Relaxed surfaces of Sc5Zr11B30HgBi (P3m1)

Miller indices refer to the conventional cell with roughly a = 3.2 Å, c = 61.0 Å. A slab's termination, or an adsorbate's site, needn't be the most stable one. Unless it was free, the lattice is the bulk crystal's, which may come from another functional.

A (0001) slab (30 B, 1 Bi, 1 Hg, 5 Sc and 11 Zr atoms), relaxed in r2SCAN with the first 42 atoms held:
48
Lattice="3.1737 0 0 -1.5869 2.7485 0 0 0 72.8971" pbc="T T F"
B 1.587 0.916 11.727
B 0 1.832 11.745
Sc 0 0 13.514
B 1.587 0.916 15.264
B 0 1.832 15.264
Zr 0 0 17.047
B 1.587 0.916 18.817
B 0 1.832 18.817
Zr 0 0 20.589
B 1.587 0.916 22.363
B 0 1.832 22.363
Zr 0 0 24.138
B 1.587 0.916 25.91
B 0 1.832 25.91
Zr 0 0 27.682
B 1.587 0.916 29.457
B 0 1.832 29.457
Zr 0 0 31.233
B 1.587 0.916 33.004
B 0 1.832 33.004
Zr 0 0 34.768
B 1.587 0.916 36.556
B 0 1.832 36.556
Sc 0 0 38.311
B 1.587 0.916 40.064
B 0 1.832 40.064
Zr 0 0 41.852
B 1.587 0.916 43.616
B 0 1.832 43.616
Zr 0 0 45.386
B 1.587 0.916 47.162
B 0 1.832 47.162
Zr 0 0 48.938
B 1.587 0.916 50.71
B 0 1.832 50.71
Zr 0 0 52.482
B 1.587 0.916 54.256
B 0 1.832 54.256
Zr 0 0 56.027
B 1.587 0.916 57.809
B 0 1.832 57.809
Sc 0 0 59.556
Bi 0 1.832 7.467
Sc 0 0 10.077
B 1.587 0.916 61.333
B 0 1.832 61.335
Sc 0 0 63.006
Hg 0 1.832 65.481

A (01-14) slab (120 B, 4 Bi, 4 Hg, 20 Sc and 44 Zr atoms), relaxed in r2SCAN with the first 100 atoms held:
192
Lattice="3.1737 0 0 0 61.9703 0 0 0 29.0048" pbc="T T F"
B 1.587 43.371 11.736
Zr 0 48.77 11.693
B 0 6.619 11.844
Sc 1.587 1.235 11.884
B 0 57.821 11.924
B 1.587 21.074 12.031
B 1.587 10.271 12.117
Zr 0 15.669 12.075
B 0 36.248 12.089
B 0 24.715 12.306
Zr 0 45.277 12.323
B 1.587 50.677 12.281
B 1.587 39.874 12.366
B 0 3.123 12.474
Zr 1.587 59.719 12.512
B 0 54.33 12.553
B 1.587 6.781 12.746
Zr 0 12.181 12.703
B 1.587 17.577 12.662
Bi 0 32.071 12.842
B 0 21.237 12.933
Sc 1.587 26.493 12.916
B 1.587 47.186 12.91
B 1.587 36.394 12.993
Zr 0 41.792 12.951
Zr 1.587 56.24 13.139
B 0 61.641 13.097
B 0 50.839 13.182
Zr 0 8.685 13.334
B 1.587 14.088 13.291
B 1.587 3.286 13.376
Hg 0 29.03 13.39
Sc 1.587 23.119 13.525
B 1.587 43.695 13.539
B 0 17.74 13.563
Sc 0 38.314 13.578
B 0 58.146 13.727
B 0 47.348 13.811
Zr 1.587 52.745 13.77
B 1.587 10.596 13.92
Zr 0 5.208 13.96
B 1.587 61.804 13.998
B 0 25.032 14.111
B 0 14.25 14.192
Zr 1.587 19.645 14.151
Sc 0 34.937 14.187
B 1.587 40.199 14.169
B 0 43.858 14.441
Zr 1.587 49.257 14.398
B 0 54.655 14.356
B 1.587 7.106 14.549
Sc 0 1.723 14.589
B 1.587 58.308 14.629
B 0 21.562 14.736
B 0 10.758 14.822
Zr 1.587 16.157 14.78
B 1.587 36.736 14.794
B 1.587 25.203 15.011
Zr 1.587 45.765 15.028
B 0 51.164 14.985
B 0 40.362 15.071
B 1.587 3.611 15.179
Zr 0 60.207 15.217
B 1.587 54.818 15.258
Zr 1.587 12.669 15.408
B 0 18.065 15.367
B 0 7.269 15.451
Bi 1.587 32.558 15.547
B 1.587 21.724 15.638
Sc 0 26.98 15.621
B 0 47.673 15.615
B 0 36.881 15.698
Zr 1.587 42.279 15.656
B 1.587 0.158 15.802
Zr 0 56.728 15.844
B 1.587 51.327 15.887
Zr 1.587 9.173 16.039
B 0 14.575 15.996
B 0 3.773 16.081
Hg 1.587 29.517 16.095
Sc 0 23.607 16.229
B 0 44.183 16.244
B 1.587 18.228 16.268
Sc 1.587 38.802 16.283
B 1.587 58.633 16.432
B 1.587 47.836 16.516
Zr 0 53.233 16.474
B 0 11.083 16.625
B 0 0.321 16.703
Zr 1.587 5.696 16.665
B 1.587 25.52 16.816
B 1.587 14.738 16.897
Zr 0 20.133 16.856
Sc 1.587 35.425 16.892
B 0 40.687 16.874
B 1.587 44.346 17.146
Zr 0 49.745 17.103
B 1.587 55.143 17.061
Sc 1.587 2.211 17.294
B 0 7.594 17.254
B 1.587 46.306 7.836
B 1.587 13.226 8.183
B 0 46.385 8.334
Zr 1.587 51.864 8.444
B 0 13.346 8.67
B 1.587 9.644 8.847
Zr 1.587 48.328 9.012
B 1.587 39.363 9.115
B 0 53.566 9.055
B 0 9.708 9.357
Zr 1.587 15.305 9.371
B 0 39.466 9.587
Zr 1.587 44.811 9.65
B 0 50.235 9.594
B 0 20.733 9.701
B 1.587 35.769 9.787
B 1.587 53.855 9.794
Zr 1.587 11.697 9.979
B 0 16.994 10.061
B 1.587 20.804 10.164
B 0 46.711 10.188
B 0 35.843 10.255
Zr 1.587 41.381 10.295
B 1.587 50.394 10.463
Zr 0 55.778 10.45
B 0 13.647 10.553
Zr 1.587 8.165 10.675
B 1.587 61.216 10.719
B 1.587 17.239 10.825
Sc 0 22.832 10.813
Sc 1.587 37.836 10.893
B 0 43.242 10.866
B 1.587 46.867 11.084
Zr 0 52.252 11.112
B 1.587 57.531 11.126
B 0 10.084 11.216
B 0 61.31 11.209
Zr 1.587 4.718 11.361
Zr 0 19.102 11.421
B 1.587 13.794 11.451
B 0 39.739 11.47
B 1.587 24.462 11.602
Sc 1.587 34.347 11.565
B 1.587 54.187 11.648
B 0 58.766 17.34
B 1.587 11.284 17.495
Zr 0 16.697 17.475
B 1.587 22.022 17.46
B 0 37.241 17.494
B 0 25.676 17.707
B 1.587 40.812 17.738
Zr 0 46.246 17.696
B 1.587 51.646 17.777
B 0 4.069 17.891
B 0 55.42 17.858
Zr 1.587 60.681 17.857
Zr 0 13.153 18.017
B 1.587 18.55 18.149
B 1.587 7.792 18.151
B 0 22.196 18.321
Sc 1.587 27.546 18.267
Zr 0 42.738 18.328
B 0 51.753 18.279
B 1.587 37.373 18.366
B 0 0.573 18.489
Zr 1.587 57.175 18.531
Bi 0 33.132 18.593
Zr 0 9.711 18.691
B 1.587 4.205 18.783
B 0 18.841 18.896
Sc 0 39.286 18.872
Sc 1.587 24.116 18.951
Hg 0 30.023 18.951
B 1.587 44.671 19.012
B 0 59.1 19.175
B 1.587 0.726 19.348
Zr 0 6.18 19.38
Zr 1.587 20.575 19.49
B 0 26.055 19.469
B 0 44.751 19.505
Sc 0 36.06 19.705
B 1.587 59.4 19.921
Sc 0 2.549 19.954
B 1.587 8.165 20.01
B 1.587 26.332 20.227
B 0 8.228 20.514
Zr 0 61.088 20.523
B 1.587 4.494 20.65
B 0 4.59 21.124
Sc 0 27.728 21.166
Bi 1.587 34.11 21.588
Hg 1.587 30.333 21.833

A (10-13) slab (120 B, 4 Bi, 4 Hg, 20 Sc and 44 Zr atoms), relaxed in r2SCAN with the first 97 atoms held:
192
Lattice="3.1737 0 0 1.5869 61.5421 0 0 0 28.8758" pbc="T T F"
B 1.587 12.672 11.731
B 3.174 19.83 11.774
Zr 3.174 47.391 11.802
Zr 3.174 7.273 11.925
B 3.174 34.846 11.955
B 1.587 41.995 11.997
B 1.587 1.877 12.12
B 1.587 56.3 12.082
B 1.587 16.186 12.206
B 3.174 23.324 12.246
Zr 3.174 50.902 12.277
Zr 3.174 10.793 12.401
B 3.174 38.351 12.429
B 1.587 45.509 12.472
B 1.587 5.396 12.596
Sc 1.587 33.094 12.643
B 1.587 59.82 12.558
B 1.587 19.707 12.682
Hg 3.174 27.349 12.791
Zr 3.174 54.422 12.753
Zr 3.174 14.305 12.876
B 3.174 41.872 12.905
B 1.587 49.024 12.947
B 3.174 1.754 13.028
B 1.587 8.91 13.071
Sc 1.587 36.494 13.102
B 1.587 23.21 13.155
Bi 3.174 30.412 13.205
Zr 3.174 57.925 13.226
Zr 3.174 17.818 13.351
B 3.174 45.386 13.38
B 1.587 52.539 13.423
B 3.174 5.274 13.504
B 1.587 12.426 13.546
Zr 1.587 39.996 13.576
Sc 3.174 61.436 13.701
Sc 3.174 21.316 13.824
B 3.174 34.618 13.773
B 3.174 48.902 13.855
B 1.587 56.054 13.898
B 3.174 8.787 13.979
B 1.587 15.94 14.022
Zr 1.587 43.505 14.05
Zr 1.587 3.403 14.176
B 3.174 38.106 14.245
Sc 3.174 24.713 14.283
B 3.174 52.417 14.331
B 1.587 59.574 14.374
B 3.174 12.303 14.454
B 1.587 19.461 14.498
Zr 1.587 47.022 14.526
Zr 1.587 6.905 14.649
B 1.587 34.478 14.679
B 3.174 41.626 14.721
B 3.174 1.508 14.844
B 3.174 55.931 14.806
B 3.174 15.818 14.929
B 1.587 22.956 14.97
Zr 1.587 50.534 15.001
Zr 1.587 10.425 15.125
B 1.587 37.983 15.153
B 3.174 45.141 15.196
B 3.174 5.028 15.32
B 3.174 59.451 15.282
B 3.174 19.339 15.405
Sc 3.174 32.725 15.366
Hg 1.587 26.981 15.514
Zr 1.587 54.054 15.476
Zr 1.587 13.937 15.6
B 1.587 41.504 15.629
B 3.174 48.656 15.671
B 1.587 1.386 15.752
B 3.174 8.542 15.795
Sc 3.174 36.126 15.826
B 3.174 22.841 15.879
Bi 1.587 30.043 15.928
Zr 1.587 57.557 15.95
Zr 1.587 17.45 16.075
B 1.587 45.018 16.104
B 3.174 52.171 16.146
B 1.587 4.906 16.228
B 3.174 12.058 16.27
Zr 3.174 39.627 16.3
Sc 1.587 61.068 16.425
Sc 1.587 20.948 16.548
B 1.587 34.25 16.497
B 1.587 48.533 16.579
B 3.174 55.686 16.622
B 1.587 8.419 16.703
B 3.174 15.572 16.745
Zr 3.174 43.137 16.774
Zr 3.174 3.035 16.899
Sc 1.587 24.345 17.007
B 1.587 37.737 16.969
B 1.587 52.048 17.054
B 3.174 59.206 17.098
B 1.587 11.935 17.178
B 1.587 49.688 7.836
B 1.587 9.48 7.934
B 3.174 49.631 8.338
B 3.174 9.395 8.429
B 1.587 13.076 8.416
Zr 1.587 44.2 8.687
B 1.587 56.69 8.778
B 3.174 13.01 8.933
B 1.587 16.621 8.896
Zr 1.587 47.729 9.101
Zr 1.587 7.47 9.215
B 3.174 38.715 9.189
B 3.174 56.599 9.28
B 1.587 60.308 9.304
B 3.174 16.547 9.413
B 1.587 20.148 9.402
B 3.174 42.539 9.368
Zr 1.587 51.257 9.584
Zr 1.587 11.088 9.665
B 1.587 38.663 9.651
B 3.174 45.847 9.774
B 3.174 60.255 9.792
B 3.174 20.076 9.898
B 1.587 23.719 9.924
B 3.174 5.806 9.993
B 1.587 42.298 10.137
Zr 1.587 54.733 10.074
Zr 1.587 14.647 10.161
B 3.174 49.389 10.208
B 3.174 9.201 10.319
B 3.174 23.663 10.399
Sc 3.174 36.655 10.377
Zr 1.587 58.277 10.494
B 1.587 45.728 10.648
B 1.587 5.591 10.748
Zr 1.587 18.169 10.651
B 3.174 52.884 10.731
B 3.174 12.771 10.819
Zr 3.174 40.441 10.816
Sc 3.174 0.345 11.043
Sc 1.587 21.715 11.135
B 1.587 49.265 11.108
B 1.587 9.099 11.225
B 1.587 35.071 11.242
B 3.174 56.386 11.169
B 3.174 16.293 11.3
Zr 3.174 43.899 11.38
Zr 3.174 3.787 11.482
B 1.587 38.45 11.527
B 1.587 52.774 11.605
Sc 1.587 25.191 11.652
B 3.174 59.968 11.665
B 3.174 19.076 17.215
Zr 3.174 46.694 17.208
Zr 3.174 6.506 17.36
B 3.174 34.12 17.388
B 1.587 41.225 17.494
B 1.587 55.588 17.508
B 1.587 1.164 17.583
B 1.587 15.443 17.639
B 3.174 22.571 17.695
Zr 3.174 50.176 17.69
Zr 3.174 10.069 17.769
B 3.174 37.631 17.845
B 1.587 44.804 17.992
B 1.587 59.054 17.961
B 1.587 4.701 18.09
B 1.587 18.961 18.096
Sc 1.587 32.244 18.061
Zr 3.174 53.706 18.172
Zr 3.174 13.579 18.253
Hg 3.174 26.588 18.287
B 3.174 40.992 18.278
B 3.174 1.032 18.478
B 3.174 44.742 18.492
B 1.587 22.476 18.576
Sc 1.587 35.727 18.562
Zr 3.174 57.215 18.573
Zr 3.174 17.09 18.714
B 3.174 4.47 18.849
Zr 1.587 39.298 18.943
B 1.587 51.805 18.928
Bi 3.174 29.605 19.095
Sc 3.174 60.656 19.094
Sc 3.174 20.576 19.162
B 3.174 33.842 19.171
B 3.174 51.736 19.431
Zr 1.587 2.778 19.604
Sc 3.174 23.936 19.73
B 1.587 33.614 19.929
B 3.174 0.79 20.357
B 1.587 0.72 20.815
Sc 3.174 32.291 21.031
Hg 1.587 26.201 21.202
Bi 1.587 29.766 22.183

A (01-17) slab (120 B, 4 Bi, 4 Hg, 20 Sc and 44 Zr atoms), relaxed in r2SCAN with the first 108 atoms held:
192
Lattice="3.1737 0 0 -1.5869 63.9501 0 0 0 29.3819" pbc="T T F"
Zr 0 3.393 11.733
Zr 1.587 48.796 11.82
B 0 9.008 11.883
B 1.587 23.903 11.988
B 1.587 54.42 11.967
B 1.587 5.351 12.076
B 1.587 35.858 12.059
Zr 1.587 10.977 12.222
B 0 50.762 12.161
Zr 0 56.389 12.307
B 1.587 16.6 12.37
Sc 0 37.837 12.395
Bi 0 31.55 12.457
B 0 43.446 12.547
B 0 62.017 12.453
B 0 12.943 12.563
B 1.587 58.354 12.647
Zr 0 18.565 12.711
B 1.587 39.782 12.742
Sc 0 0.016 12.798
B 0 5.626 12.95
B 0 24.186 12.859
Zr 1.587 45.411 12.888
B 1.587 20.54 13.048
B 1.587 51.037 13.034
B 1.587 1.963 13.145
Sc 1.587 26.027 13.239
B 0 47.379 13.228
Zr 1.587 7.59 13.291
B 1.587 13.218 13.437
Hg 0 28.603 13.387
Sc 0 34.565 13.428
Zr 0 53.002 13.375
B 0 58.629 13.521
B 0 9.559 13.631
B 0 40.058 13.616
B 1.587 54.971 13.715
Zr 0 15.184 13.777
B 1.587 36.426 13.801
B 0 20.815 13.922
Zr 1.587 60.588 13.864
B 0 2.239 14.018
Zr 1.587 42.033 13.953
B 1.587 17.151 14.117
B 1.587 47.654 14.101
B 0 62.568 14.2
Sc 1.587 22.758 14.27
B 0 43.997 14.295
Zr 1.587 4.22 14.354
Zr 0 49.623 14.441
B 1.587 9.835 14.504
B 0 24.73 14.609
B 0 55.247 14.588
B 0 6.178 14.697
B 0 36.684 14.68
Zr 0 11.804 14.844
B 1.587 51.588 14.782
Zr 1.587 57.216 14.928
B 0 17.427 14.991
Sc 1.587 38.664 15.016
Bi 1.587 32.377 15.078
B 1.587 62.844 15.074
B 1.587 13.77 15.184
B 1.587 44.272 15.168
Zr 1.587 19.392 15.332
B 0 59.181 15.269
Sc 1.587 0.843 15.42
B 0 40.608 15.364
B 1.587 25.013 15.48
Zr 0 46.238 15.509
B 1.587 6.453 15.571
B 0 21.367 15.67
B 0 51.864 15.655
B 0 2.79 15.766
B 1.587 48.206 15.849
Zr 0 8.417 15.912
Sc 0 26.854 15.86
Hg 1.587 29.43 16.008
Sc 1.587 35.391 16.049
Zr 1.587 53.829 15.996
B 0 14.045 16.058
B 1.587 59.456 16.142
B 1.587 40.884 16.237
B 1.587 10.386 16.252
B 0 55.798 16.336
Zr 1.587 16.011 16.399
B 0 37.253 16.422
B 1.587 21.642 16.543
Zr 0 61.414 16.485
B 1.587 3.066 16.64
Zr 0 42.86 16.575
B 0 17.978 16.739
B 0 48.481 16.723
B 1.587 63.395 16.821
Sc 0 23.585 16.891
B 1.587 44.823 16.916
Zr 0 5.047 16.975
B 0 10.662 17.125
Zr 1.587 50.45 17.062
B 1.587 25.556 17.23
B 1.587 56.074 17.209
B 1.587 7.005 17.318
B 1.587 37.511 17.301
B 0 52.415 17.403
Zr 1.587 12.631 17.465
Zr 0 58.043 17.549
B 1.587 18.254 17.612
Sc 0 39.491 17.638
Zr 1.587 43.874 7.723
B 1.587 38.362 7.836
B 0 45.639 8.103
B 0 38.512 8.291
B 0 8.055 8.71
Zr 1.587 40.527 8.74
B 1.587 46.016 8.801
B 1.587 34.844 8.966
B 0 42.442 9.078
B 1.587 8.187 9.186
Zr 0 47.99 9.185
B 0 34.972 9.419
Zr 0 10.252 9.602
B 1.587 49.814 9.631
Sc 1.587 37.041 9.791
B 1.587 42.7 9.928
B 1.587 12.06 10.054
B 0 39.009 10.116
Zr 0 44.609 10.321
B 0 50.211 10.335
B 1.587 46.586 10.59
Zr 0 6.772 10.701
B 0 12.423 10.754
B 0 19.916 10.774
Zr 1.587 52.205 10.754
Sc 1.587 33.64 10.898
B 1.587 8.747 10.996
B 1.587 39.285 10.973
Zr 1.587 14.395 11.163
B 1.587 20.046 11.226
B 0 35.567 11.205
B 0 54.019 11.216
Zr 0 41.241 11.332
B 0 46.868 11.453
B 0 16.213 11.621
Sc 0 22.167 11.553
B 1.587 43.183 11.694
B 1.587 61.848 11.931
B 0 44.996 17.454
B 0 63.661 17.672
B 0 14.597 17.88
Zr 0 20.23 17.901
B 1.587 59.964 17.917
Sc 0 1.643 18.042
Bi 0 33.323 18.025
B 0 25.828 18.094
B 0 7.304 18.186
B 1.587 52.821 18.154
B 1.587 22.174 18.304
B 1.587 3.577 18.396
Sc 1.587 27.749 18.416
Zr 1.587 9.271 18.482
B 1.587 14.987 18.583
Zr 0 54.628 18.619
Hg 0 30.291 18.775
Sc 0 36.357 18.769
B 0 60.247 18.785
Zr 0 16.842 19.016
B 1.587 56.625 19.028
Zr 1.587 62.21 19.044
B 0 22.452 19.134
B 0 3.827 19.262
B 1.587 0.185 19.424
B 1.587 18.826 19.41
Sc 1.587 24.433 19.524
Zr 1.587 5.862 19.603
B 0 57.019 19.737
B 0 26.423 19.797
B 0 7.899 19.988
B 0 19.217 20.109
Zr 1.587 58.839 20.185
B 0 0.451 20.259
B 1.587 8.032 20.476
Zr 1.587 20.988 20.489
B 1.587 26.794 20.514
Sc 1.587 2.328 20.632
B 0 60.82 20.558
Bi 1.587 34.655 20.885
B 0 4.35 21.076
Sc 0 28.298 21.268
B 1.587 61.217 21.26
B 1.587 4.501 21.534
Hg 1.587 30.971 21.597
Zr 0 62.966 21.635

A (01-13) slab (120 B, 4 Bi, 4 Hg, 20 Sc and 44 Zr atoms), relaxed in r2SCAN with the first 105 atoms held:
192
Lattice="3.1737 0 0 -1.5869 61.5421 0 0 0 29.3746" pbc="T T F"
B 1.587 51.234 11.731
Zr 0 16.515 11.802
B 0 44.081 11.773
Zr 0 56.631 11.925
B 1.587 21.916 11.996
Sc 1.587 35.303 12.035
B 0 0.487 12.12
B 1.587 7.606 12.082
B 0 40.561 12.249
B 1.587 47.719 12.206
Zr 0 13.002 12.277
B 0 25.542 12.431
Zr 0 53.112 12.401
B 1.587 18.395 12.472
B 1.587 4.086 12.558
B 1.587 58.509 12.596
B 0 37.073 12.721
B 1.587 44.204 12.681
Zr 0 9.482 12.753
B 1.587 14.881 12.947
B 0 22.039 12.904
Zr 0 49.6 12.876
B 1.587 0.61 13.028
Sc 1.587 27.291 13.119
B 1.587 54.994 13.071
Zr 0 5.981 13.226
B 1.587 40.684 13.157
Bi 0 32.867 13.289
B 1.587 11.365 13.423
B 0 18.518 13.38
Zr 0 46.083 13.351
B 1.587 51.479 13.546
B 0 58.632 13.504
Sc 1.587 23.894 13.578
B 1.587 37.179 13.631
Sc 0 2.471 13.701
Hg 0 29.804 13.703
Zr 0 42.573 13.826
B 1.587 7.851 13.898
B 0 15.004 13.855
B 1.587 47.964 14.022
B 0 55.117 13.979
Zr 1.587 20.396 14.051
B 0 25.779 14.248
Zr 1.587 60.503 14.175
B 0 11.488 14.331
Sc 0 39.072 14.299
B 1.587 4.332 14.374
Zr 1.587 16.883 14.526
B 1.587 44.45 14.497
B 0 51.602 14.454
Zr 1.587 57 14.649
B 0 22.285 14.72
B 1.587 0.855 14.844
B 0 7.974 14.806
Sc 0 35.671 14.759
B 0 48.087 14.93
Zr 1.587 13.371 15.001
B 1.587 40.929 14.973
Zr 1.587 53.48 15.125
B 0 18.764 15.196
B 1.587 25.91 15.154
B 0 4.454 15.282
B 0 58.877 15.32
B 1.587 37.442 15.444
B 0 44.573 15.405
Zr 1.587 9.851 15.477
B 1.587 22.407 15.628
Zr 1.587 49.968 15.6
B 0 15.249 15.671
B 0 0.978 15.752
Sc 0 27.659 15.842
B 0 55.363 15.795
B 0 41.052 15.881
Zr 1.587 6.349 15.95
Bi 1.587 33.235 16.013
B 0 11.733 16.147
B 1.587 18.886 16.104
Zr 1.587 46.451 16.075
B 1.587 59 16.228
Sc 0 24.262 16.302
B 0 51.848 16.27
Sc 1.587 2.84 16.425
Hg 1.587 30.173 16.427
B 0 37.547 16.355
Zr 1.587 42.942 16.55
B 0 8.22 16.622
B 1.587 15.372 16.579
B 0 48.332 16.745
B 1.587 55.485 16.703
Zr 0 20.764 16.775
Zr 0 60.871 16.899
B 1.587 26.147 16.971
Sc 1.587 39.44 17.023
B 0 4.7 17.098
B 1.587 11.856 17.055
Zr 0 17.251 17.25
B 0 44.818 17.221
B 1.587 51.97 17.178
B 1.587 22.653 17.444
Zr 0 57.368 17.373
B 1.587 8.343 17.53
Sc 1.587 36.04 17.483
B 0 1.223 17.568
B 1.587 48.455 17.653
B 1.587 14.242 7.807
B 1.587 10.624 8.308
B 0 14.339 8.298
B 0 10.663 8.817
B 1.587 47.282 8.923
Zr 1.587 16.266 9.085
Zr 1.587 56.27 9.255
B 0 47.354 9.424
Zr 1.587 12.63 9.529
B 0 21.677 9.653
B 1.587 0.233 9.775
B 0 17.925 9.848
Zr 1.587 52.778 9.757
B 1.587 40.305 9.876
B 0 57.966 9.926
Zr 1.587 9.059 10.069
B 1.587 21.728 10.119
B 0 0.275 10.246
B 0 14.557 10.192
Zr 1.587 49.255 10.178
B 1.587 36.787 10.337
B 0 40.393 10.358
B 0 54.623 10.364
Zr 1.587 5.615 10.608
B 1.587 18.137 10.621
B 0 10.958 10.686
Zr 1.587 45.725 10.664
B 1.587 58.207 10.695
B 0 36.813 10.83
B 0 51.142 10.838
Sc 0 23.726 10.856
Sc 1.587 2.198 11.033
B 1.587 14.665 11.096
B 0 7.458 11.205
Zr 1.587 42.264 11.152
B 1.587 54.759 11.241
Zr 0 19.972 11.3
B 0 47.608 11.292
Zr 0 60.061 11.412
B 1.587 11.092 11.582
Sc 1.587 38.731 11.603
B 0 4.007 11.689
B 1.587 25.32 11.717
Zr 0 13.728 17.631
B 0 41.283 17.676
B 0 26.265 17.868
Zr 0 53.818 17.857
B 1.587 4.776 18
B 1.587 19.115 17.99
B 1.587 44.933 18.131
B 1.587 59.275 18.083
Zr 0 10.253 18.154
B 0 37.827 18.163
B 0 22.765 18.321
Zr 0 50.293 18.281
B 1.587 1.296 18.436
Sc 1.587 28.108 18.512
B 1.587 41.379 18.555
B 1.587 55.75 18.597
Zr 0 6.713 18.685
B 0 19.374 18.752
Zr 0 46.807 18.761
B 0 59.509 18.876
Sc 1.587 24.652 19.042
B 1.587 37.92 19.039
Sc 0 3.098 19.107
Bi 0 33.676 19.089
B 1.587 52.15 19.072
B 0 55.795 19.116
Zr 0 43.274 19.234
Hg 0 30.553 19.308
B 1.587 8.659 19.404
Zr 1.587 21.087 19.415
Zr 1.587 61.178 19.544
B 0 26.563 19.646
Sc 0 39.811 19.626
B 0 52.24 19.581
B 1.587 4.993 19.887
B 0 8.701 19.914
B 1.587 45.175 20.006
Sc 0 36.554 20.321
B 0 5.074 20.37
B 1.587 26.806 20.415
B 0 45.231 20.502
Sc 0 28.153 21.419
Bi 1.587 34.527 22.121
Hg 1.587 30.717 22.206

A (01-12) slab (120 B, 4 Bi, 4 Hg, 20 Sc and 44 Zr atoms), relaxed in r2SCAN with the first 89 atoms held:
192
Lattice="3.1737 0 0 0 61.2345 0 0 0 28.4551" pbc="T T F"
Zr 1.587 56.176 11.711
B 0 3.819 11.83
B 1.587 14.504 11.787
Sc 0 23.397 11.906
B 0 43.727 11.913
Bi 1.587 32.374 12.016
Zr 1.587 52.639 12.029
B 0 0.325 12.145
B 1.587 10.97 12.106
Zr 0 19.881 12.222
B 0 40.189 12.232
Hg 1.587 29.296 12.294
Zr 1.587 49.109 12.348
B 1.587 7.439 12.424
Zr 0 16.351 12.541
B 0 36.666 12.549
B 0 58.022 12.464
B 1.587 3.901 12.743
B 1.587 25.251 12.658
Zr 1.587 45.575 12.666
B 0 54.489 12.783
Zr 0 12.821 12.859
B 1.587 21.739 12.975
Zr 1.587 42.047 12.984
B 1.587 0.407 13.058
B 0 50.957 13.101
Zr 0 9.283 13.178
B 1.587 18.2 13.294
Sc 1.587 38.528 13.301
B 0 47.424 13.419
B 1.587 58.104 13.377
Zr 0 5.764 13.495
B 1.587 14.668 13.612
B 0 25.341 13.57
Sc 1.587 35.11 13.609
B 0 43.892 13.738
B 1.587 54.572 13.695
Sc 0 2.237 13.813
B 1.587 11.134 13.931
B 0 21.821 13.887
B 1.587 51.039 14.013
B 0 40.353 14.057
Zr 0 59.943 14.131
B 1.587 7.603 14.249
B 0 18.282 14.206
Sc 1.587 27.058 14.335
B 1.587 47.506 14.332
B 0 36.848 14.373
Zr 0 56.423 14.448
B 0 14.75 14.525
B 1.587 4.065 14.568
Sc 1.587 23.643 14.643
B 1.587 43.974 14.65
B 0 11.217 14.843
Bi 0 32.621 14.754
Zr 0 52.885 14.767
B 1.587 0.572 14.883
Zr 1.587 20.128 14.96
Hg 0 29.543 15.031
B 1.587 40.436 14.969
Zr 0 49.356 15.085
B 0 7.685 15.161
B 1.587 58.269 15.202
Zr 1.587 16.598 15.278
B 1.587 36.913 15.287
B 0 25.497 15.396
Zr 0 45.821 15.404
B 0 4.148 15.48
B 1.587 54.736 15.52
Zr 1.587 13.068 15.596
B 0 21.985 15.712
Zr 0 42.294 15.722
B 0 0.654 15.795
B 1.587 51.203 15.838
Zr 1.587 9.53 15.915
B 0 18.447 16.031
Sc 0 38.775 16.039
B 0 58.351 16.114
Zr 1.587 6.011 16.232
B 1.587 47.67 16.157
B 0 14.915 16.35
B 1.587 25.588 16.307
Sc 0 35.357 16.347
B 0 54.818 16.432
B 1.587 44.138 16.475
Sc 1.587 2.484 16.55
B 1.587 22.068 16.625
B 0 11.381 16.668
B 0 51.286 16.751
B 1.587 21.396 7.871
B 0 50.566 7.946
B 1.587 17.758 8.14
B 0 21.449 8.35
B 0 46.917 8.273
B 1.587 14.181 8.457
B 1.587 50.629 8.453
B 0 17.806 8.656
B 1.587 10.594 8.8
B 1.587 46.94 8.782
B 0 14.233 8.978
B 0 39.952 8.955
Zr 0 55.98 9.038
Sc 1.587 23.39 9.171
B 0 10.62 9.313
B 0 36.317 9.306
Zr 0 52.468 9.32
B 1.587 40.014 9.434
Zr 1.587 19.677 9.485
Zr 0 48.87 9.583
B 1.587 0.162 9.785
Zr 1.587 16.104 9.81
B 1.587 36.344 9.779
B 1.587 57.624 9.782
Zr 0 45.296 9.974
Zr 1.587 12.528 10.124
B 0 24.907 10.113
B 1.587 54.287 10.068
B 0 21.562 10.24
B 0 0.188 10.261
Zr 0 41.862 10.304
B 1.587 50.744 10.344
Zr 1.587 8.971 10.489
B 0 17.965 10.551
Sc 0 38.275 10.591
B 0 57.818 10.569
B 1.587 47.159 10.67
Zr 1.587 5.507 10.862
B 0 14.41 10.876
B 1.587 25.094 10.856
Sc 0 34.741 10.947
B 0 54.368 10.949
B 1.587 43.661 11.044
Sc 1.587 2.069 11.129
B 1.587 21.612 11.136
B 0 10.847 11.197
B 0 50.819 11.245
B 1.587 40.123 11.329
Zr 1.587 59.631 11.359
B 0 7.322 11.544
B 1.587 18.043 11.454
Sc 0 26.802 11.552
B 0 47.239 11.571
B 1.587 36.555 11.655
B 1.587 40.589 16.774
Zr 1.587 60.201 16.799
B 1.587 18.519 16.93
B 0 7.88 17.01
Sc 0 27.394 17.019
B 0 47.778 17.043
B 1.587 37.112 17.107
B 1.587 15.007 17.247
Zr 1.587 56.72 17.23
B 0 4.288 17.31
Sc 0 23.931 17.396
B 0 44.223 17.387
Zr 1.587 53.092 17.47
B 0 0.768 17.596
B 1.587 11.514 17.553
Zr 0 20.373 17.607
B 0 40.647 17.656
Zr 1.587 49.595 17.728
Bi 1.587 32.924 17.837
B 1.587 7.981 17.908
Zr 0 16.845 17.942
Hg 1.587 29.8 17.921
B 0 37.167 17.987
B 0 58.569 17.965
B 1.587 25.81 18.094
Zr 1.587 46.075 18.11
B 1.587 4.346 18.21
Zr 0 13.332 18.249
B 0 54.956 18.332
Zr 1.587 42.511 18.419
B 1.587 0.839 18.466
Zr 0 9.844 18.617
Sc 1.587 39.03 18.656
B 1.587 54.999 18.833
B 1.587 58.774 18.755
B 0 26.019 18.873
Zr 0 6.263 18.983
Sc 0 2.607 19.227
Sc 1.587 35.742 19.205
B 0 44.383 19.269
Zr 0 60.395 19.5
B 1.587 8.185 19.791
B 1.587 44.415 19.768
Sc 1.587 27.333 19.927
B 1.587 4.474 20.097
B 0 8.2 20.298
B 0 4.529 20.579
Hg 0 29.876 20.824
Bi 0 33.628 20.906
